Relaxed structures from a DFT study of CH2CHC adsorbed on Ni-terminated δ-Ni2Si(100) (axes b < a < c)

They can include metastable forms and reference structures, such as a clean host or a free molecule. Learned potentials proposed many of the starting structures, and made any amorphous part.

A slab (C3H3Ni48Si24), relaxed in rev-vdW-DF2 with the first 32 atoms held:
78
Lattice="10.2355 0 0 -0.551 10.2207 0 0 0 22.5" pbc="T T F"
Ni 0.311 1.679 6
Ni 7.85 4.234 6
Ni 5.154 6.789 6
Ni 2.457 9.344 6
Ni 4.737 0.949 6.646
Ni 2.041 3.504 6.646
Ni 9.58 6.059 6.646
Ni 6.883 8.614 6.646
Si 9.008 0.055 6.872
Si 6.311 2.61 6.872
Si 3.615 5.165 6.872
Si 0.918 7.72 6.872
Si 2.542 1.332 7.232
Si -0.155 3.887 7.232
Si 7.384 6.443 7.232
Si 4.687 8.998 7.232
Ni 8.507 2.226 7.459
Ni 5.81 4.782 7.459
Ni 3.114 7.337 7.459
Ni 0.417 9.892 7.459
Ni 6.777 0.401 8.104
Ni 4.081 2.956 8.104
Ni 1.384 5.511 8.104
Ni 8.923 8.067 8.104
Ni 0.762 2.154 8.508
Ni 8.3 4.709 8.508
Ni 5.604 7.264 8.508
Ni 2.907 9.819 8.508
Ni 9.268 0.329 9.154
Ni 6.571 2.884 9.154
Ni 3.874 5.439 9.154
Ni 1.178 7.994 9.154
Si 4.993 1.229 9.338
Si 2.298 3.776 9.333
Si 9.841 6.33 9.348
Si 7.15 8.89 9.379
Si 8.73 2.473 9.774
Si 6.034 5.028 9.777
Si 3.347 7.574 9.779
Si 0.657 10.137 9.764
Ni 2.777 1.58 9.94
Ni 0.079 4.13 9.937
Ni 7.62 6.703 9.928
Ni 4.935 9.251 9.907
Ni 4.5 3.412 10.539
Ni 1.818 5.954 10.539
Ni 7.197 0.831 10.591
Ni 9.344 8.534 10.55
Ni 7.868 4.3 11.023
Ni 2.521 9.375 11.024
Ni 0.346 1.704 11.067
Ni 5.191 6.828 11.051
Ni 4.71 0.94 11.573
Ni 2.025 3.491 11.562
Ni 9.566 6.022 11.575
Ni 6.843 8.582 11.65
Si 9.046 0.089 12.09
Ni 8.454 2.264 12.182
Si 6.205 2.551 12.239
Ni 5.773 4.757 12.242
Si 7.38 6.375 12.235
Ni 3.081 7.305 12.242
Si 0.849 7.602 12.238
Si 4.61 8.991 12.189
Ni 0.459 9.826 12.197
Si 2.514 1.336 12.267
Si -0.151 3.864 12.273
Si 3.543 5.099 12.27
Ni 4.02 2.936 12.912
Ni 1.359 5.452 12.92
Ni 8.852 7.98 12.939
Ni 6.689 0.374 12.998
C 7.691 9.339 13.504
C 6.82 9.589 14.615
C 7.094 0.678 15.047
H 7.849 1.462 14.967
H 6.237 8.751 15.017
H 6.29 0.846 15.765

A slab (C3H3Ni48Si24), relaxed in rev-vdW-DF2 with the first 32 atoms held:
78
Lattice="10.2355 0 0 -0.551 10.2207 0 0 0 22.5" pbc="T T F"
Ni 0.311 1.679 6
Ni 7.85 4.234 6
Ni 5.154 6.789 6
Ni 2.457 9.344 6
Ni 4.737 0.949 6.646
Ni 2.041 3.504 6.646
Ni 9.58 6.059 6.646
Ni 6.883 8.614 6.646
Si 9.008 0.055 6.872
Si 6.311 2.61 6.872
Si 3.615 5.165 6.872
Si 0.918 7.72 6.872
Si 2.542 1.332 7.232
Si -0.155 3.887 7.232
Si 7.384 6.443 7.232
Si 4.687 8.998 7.232
Ni 8.507 2.226 7.459
Ni 5.81 4.782 7.459
Ni 3.114 7.337 7.459
Ni 0.417 9.892 7.459
Ni 6.777 0.401 8.104
Ni 4.081 2.956 8.104
Ni 1.384 5.511 8.104
Ni 8.923 8.067 8.104
Ni 0.762 2.154 8.508
Ni 8.3 4.709 8.508
Ni 5.604 7.264 8.508
Ni 2.907 9.819 8.508
Ni 9.268 0.329 9.154
Ni 6.571 2.884 9.154
Ni 3.874 5.439 9.154
Ni 1.178 7.994 9.154
Si 4.995 1.221 9.333
Si 2.302 3.775 9.348
Si 7.139 8.895 9.338
Si 9.847 6.335 9.379
Si 8.731 2.473 9.778
Si 6.043 5.018 9.779
Si 3.353 7.581 9.765
Si 0.64 10.139 9.774
Ni 2.775 1.575 9.937
Ni 0.081 4.147 9.929
Ni 7.631 6.695 9.907
Ni 4.922 9.245 9.94
Ni 7.196 0.857 10.539
Ni 4.514 3.398 10.539
Ni 1.804 5.979 10.551
Ni 9.342 8.496 10.591
Ni 0.329 1.744 11.024
Ni 5.217 6.819 11.024
Ni 7.886 4.272 11.051
Ni 2.491 9.369 11.068
Ni 4.721 0.935 11.561
Ni 2.026 3.466 11.576
Ni 6.854 8.605 11.572
Ni 9.538 6.026 11.65
Si 0.956 7.753 12.092
Ni 8.468 2.201 12.242
Si -0.16 3.82 12.235
Ni 5.777 4.75 12.242
Si 3.544 5.046 12.239
Si 7.305 6.436 12.189
Ni 3.155 7.271 12.198
Ni 0.364 9.929 12.182
Si 8.35 10.216 12.237
Si 2.545 1.307 12.273
Si 6.239 2.544 12.269
Si 4.659 9.001 12.267
Ni 6.716 0.381 12.912
Ni 4.055 2.896 12.92
Ni 1.312 5.425 12.94
Ni 8.834 8.04 12.996
C 0.148 6.782 13.505
C 9.511 7.034 14.614
H 8.927 6.196 15.017
C 9.236 8.344 15.044
H -0.242 9.126 14.963
H 8.433 8.517 15.762

A slab (C3H3Ni48Si24), relaxed in rev-vdW-DF2 with the first 32 atoms held:
78
Lattice="10.2355 0 0 -0.551 10.2207 0 0 0 22.5" pbc="T T F"
Ni 0.311 1.679 6
Ni 7.85 4.234 6
Ni 5.154 6.789 6
Ni 2.457 9.344 6
Ni 4.737 0.949 6.646
Ni 2.041 3.504 6.646
Ni 9.58 6.059 6.646
Ni 6.883 8.614 6.646
Si 9.008 0.055 6.872
Si 6.311 2.61 6.872
Si 3.615 5.165 6.872
Si 0.918 7.72 6.872
Si 2.542 1.332 7.232
Si -0.155 3.887 7.232
Si 7.384 6.443 7.232
Si 4.687 8.998 7.232
Ni 8.507 2.226 7.459
Ni 5.81 4.782 7.459
Ni 3.114 7.337 7.459
Ni 0.417 9.892 7.459
Ni 6.777 0.401 8.104
Ni 4.081 2.956 8.104
Ni 1.384 5.511 8.104
Ni 8.923 8.067 8.104
Ni 0.762 2.154 8.508
Ni 8.3 4.709 8.508
Ni 5.604 7.264 8.508
Ni 2.907 9.819 8.508
Ni 9.268 0.329 9.154
Ni 6.571 2.884 9.154
Ni 3.874 5.439 9.154
Ni 1.178 7.994 9.154
Si 2.294 3.786 9.326
Si 9.836 6.333 9.337
Si 7.144 8.884 9.349
Si 5.005 1.222 9.407
Si 8.753 2.475 9.761
Si 6.035 5.032 9.768
Si 3.339 7.584 9.776
Si 0.647 10.128 9.777
Ni 2.79 1.588 9.896
Ni 0.084 4.14 9.939
Ni 7.618 6.69 9.944
Ni 4.923 9.257 9.937
Ni 7.209 0.862 10.537
Ni 1.809 5.971 10.542
Ni 9.355 8.511 10.54
Ni 4.492 3.387 10.602
Ni 0.371 1.71 11.027
Ni 5.172 6.852 11.028
Ni 2.484 9.379 11.037
Ni 7.9 4.274 11.058
Ni 2.022 3.507 11.562
Ni 9.574 6.051 11.568
Ni 6.875 8.587 11.586
Ni 4.676 0.882 11.712
Si 6.36 2.635 11.954
Si 2.451 1.329 12.16
Ni 8.551 2.171 12.205
Ni 5.771 4.811 12.177
Si 3.525 5.121 12.232
Ni 3.076 7.321 12.244
Si 4.697 8.916 12.243
Ni 0.385 9.86 12.244
Si -0.172 3.893 12.266
Si 7.394 6.422 12.277
Si 0.85 7.654 12.284
Si 8.393 10.167 12.261
Ni 6.722 0.349 12.934
Ni 1.339 5.488 12.917
Ni 8.902 8.011 12.925
Ni 3.961 2.928 13.007
C 5.531 1.714 13.427
C 4.973 2.267 14.629
H 3.111 1.149 14.727
C 3.62 2.089 14.951
H 5.574 2.985 15.199
H 3.175 2.695 15.742

A slab (C3H3Ni48Si24), relaxed in rev-vdW-DF2 with the first 32 atoms held:
78
Lattice="10.2355 0 0 -0.551 10.2207 0 0 0 22.5" pbc="T T F"
Ni 0.311 1.679 6
Ni 7.85 4.234 6
Ni 5.154 6.789 6
Ni 2.457 9.344 6
Ni 4.737 0.949 6.646
Ni 2.041 3.504 6.646
Ni 9.58 6.059 6.646
Ni 6.883 8.614 6.646
Si 9.008 0.055 6.872
Si 6.311 2.61 6.872
Si 3.615 5.165 6.872
Si 0.918 7.72 6.872
Si 2.542 1.332 7.232
Si -0.155 3.887 7.232
Si 7.384 6.443 7.232
Si 4.687 8.998 7.232
Ni 8.507 2.226 7.459
Ni 5.81 4.782 7.459
Ni 3.114 7.337 7.459
Ni 0.417 9.892 7.459
Ni 6.777 0.401 8.104
Ni 4.081 2.956 8.104
Ni 1.384 5.511 8.104
Ni 8.923 8.067 8.104
Ni 0.762 2.154 8.508
Ni 8.3 4.709 8.508
Ni 5.604 7.264 8.508
Ni 2.907 9.819 8.508
Ni 9.268 0.329 9.154
Ni 6.571 2.884 9.154
Ni 3.874 5.439 9.154
Ni 1.178 7.994 9.154
Si 5.003 1.219 9.337
Si 9.836 6.335 9.348
Si 7.141 8.886 9.333
Si 2.301 3.785 9.379
Si 8.742 2.464 9.777
Si 6.045 5.019 9.773
Si 3.345 7.59 9.764
Si 0.641 10.137 9.779
Ni 2.781 1.593 9.908
Ni 0.093 4.137 9.929
Ni 7.614 6.689 9.938
Ni 4.922 9.246 9.94
Ni 7.21 0.845 10.539
Ni 9.341 8.523 10.54
Ni 4.487 3.398 10.591
Ni 1.828 5.957 10.55
Ni 7.915 4.255 11.024
Ni 2.484 9.41 11.023
Ni 0.349 1.718 11.05
Ni 5.177 6.826 11.067
Ni 4.731 0.921 11.573
Ni 9.544 6.043 11.576
Ni 6.871 8.598 11.562
Ni 2.01 3.461 11.651
Si 3.647 5.206 12.089
Si 2.541 1.255 12.189
Ni 8.485 2.187 12.242
Si 6.259 2.501 12.237
Si 10.015 3.88 12.235
Ni 5.851 4.732 12.181
Ni 3.046 7.375 12.198
Si 0.804 7.644 12.239
Ni 0.388 9.858 12.242
Si 7.36 6.445 12.273
Si 4.693 8.971 12.267
Si 8.396 10.201 12.27
Ni 6.761 0.34 12.912
Ni 1.303 5.436 12.94
Ni 8.865 8.038 12.92
Ni 4.06 2.867 12.997
C 2.722 4.348 13.503
C 3.022 3.494 14.615
H 2.218 2.867 15.019
C 4.346 3.292 15.044
H 5.085 4.09 14.961
H 4.562 2.501 15.764

A slab (C3H3Ni48Si24), relaxed in rev-vdW-DF2 with the first 32 atoms held:
78
Lattice="10.2355 0 0 -0.551 10.2207 0 0 0 22.5" pbc="T T F"
Ni 0.311 1.679 6
Ni 7.85 4.234 6
Ni 5.154 6.789 6
Ni 2.457 9.344 6
Ni 4.737 0.949 6.646
Ni 2.041 3.504 6.646
Ni 9.58 6.059 6.646
Ni 6.883 8.614 6.646
Si 9.008 0.055 6.872
Si 6.311 2.61 6.872
Si 3.615 5.165 6.872
Si 0.918 7.72 6.872
Si 2.542 1.332 7.232
Si -0.155 3.887 7.232
Si 7.384 6.443 7.232
Si 4.687 8.998 7.232
Ni 8.507 2.226 7.459
Ni 5.81 4.782 7.459
Ni 3.114 7.337 7.459
Ni 0.417 9.892 7.459
Ni 6.777 0.401 8.104
Ni 4.081 2.956 8.104
Ni 1.384 5.511 8.104
Ni 8.923 8.067 8.104
Ni 0.762 2.154 8.508
Ni 8.3 4.709 8.508
Ni 5.604 7.264 8.508
Ni 2.907 9.819 8.508
Ni 9.268 0.329 9.154
Ni 6.571 2.884 9.154
Ni 3.874 5.439 9.154
Ni 1.178 7.994 9.154
Si 4.983 1.209 9.287
Si 2.286 3.782 9.323
Si 9.834 6.34 9.361
Si 7.151 8.871 9.373
Si 6.063 5.053 9.707
Si 8.754 2.468 9.774
Si 3.361 7.57 9.807
Si 0.647 10.132 9.786
Ni 2.782 1.597 9.905
Ni 0.078 4.144 9.941
Ni 4.919 9.238 9.938
Ni 7.621 6.691 9.979
Ni 4.508 3.492 10.541
Ni 1.788 5.981 10.534
Ni 9.343 8.511 10.55
Ni 7.247 0.762 10.572
Ni 0.406 1.738 11.014
Ni 7.833 4.293 11.059
Ni 2.488 9.393 11.052
Ni 5.212 6.625 11.171
Ni 4.69 0.966 11.512
Ni 2.06 3.512 11.558
Ni 9.565 6.029 11.595
Ni 6.803 8.576 11.624
Si 6.341 2.584 11.707
Si 2.506 1.331 12.249
Ni 8.565 2.19 12.171
Si 3.607 5.115 12.219
Ni 3.091 7.332 12.223
Ni 0.363 9.878 12.221
Si -0.131 3.886 12.279
Si 7.348 6.372 12.313
Si 0.849 7.659 12.285
Si 4.652 9.019 12.26
Si 8.346 10.165 12.284
Ni 5.856 4.583 12.695
Ni 4.047 2.908 12.941
Ni 1.39 5.487 12.897
Ni 8.87 8.003 12.9
Ni 6.701 0.494 12.993
C 5.743 2.89 13.649
C 6.509 1.992 14.479
H 7.49 2.346 14.825
H 4.977 0.524 14.932
C 6.048 0.734 14.93
H 6.653 0.181 15.652
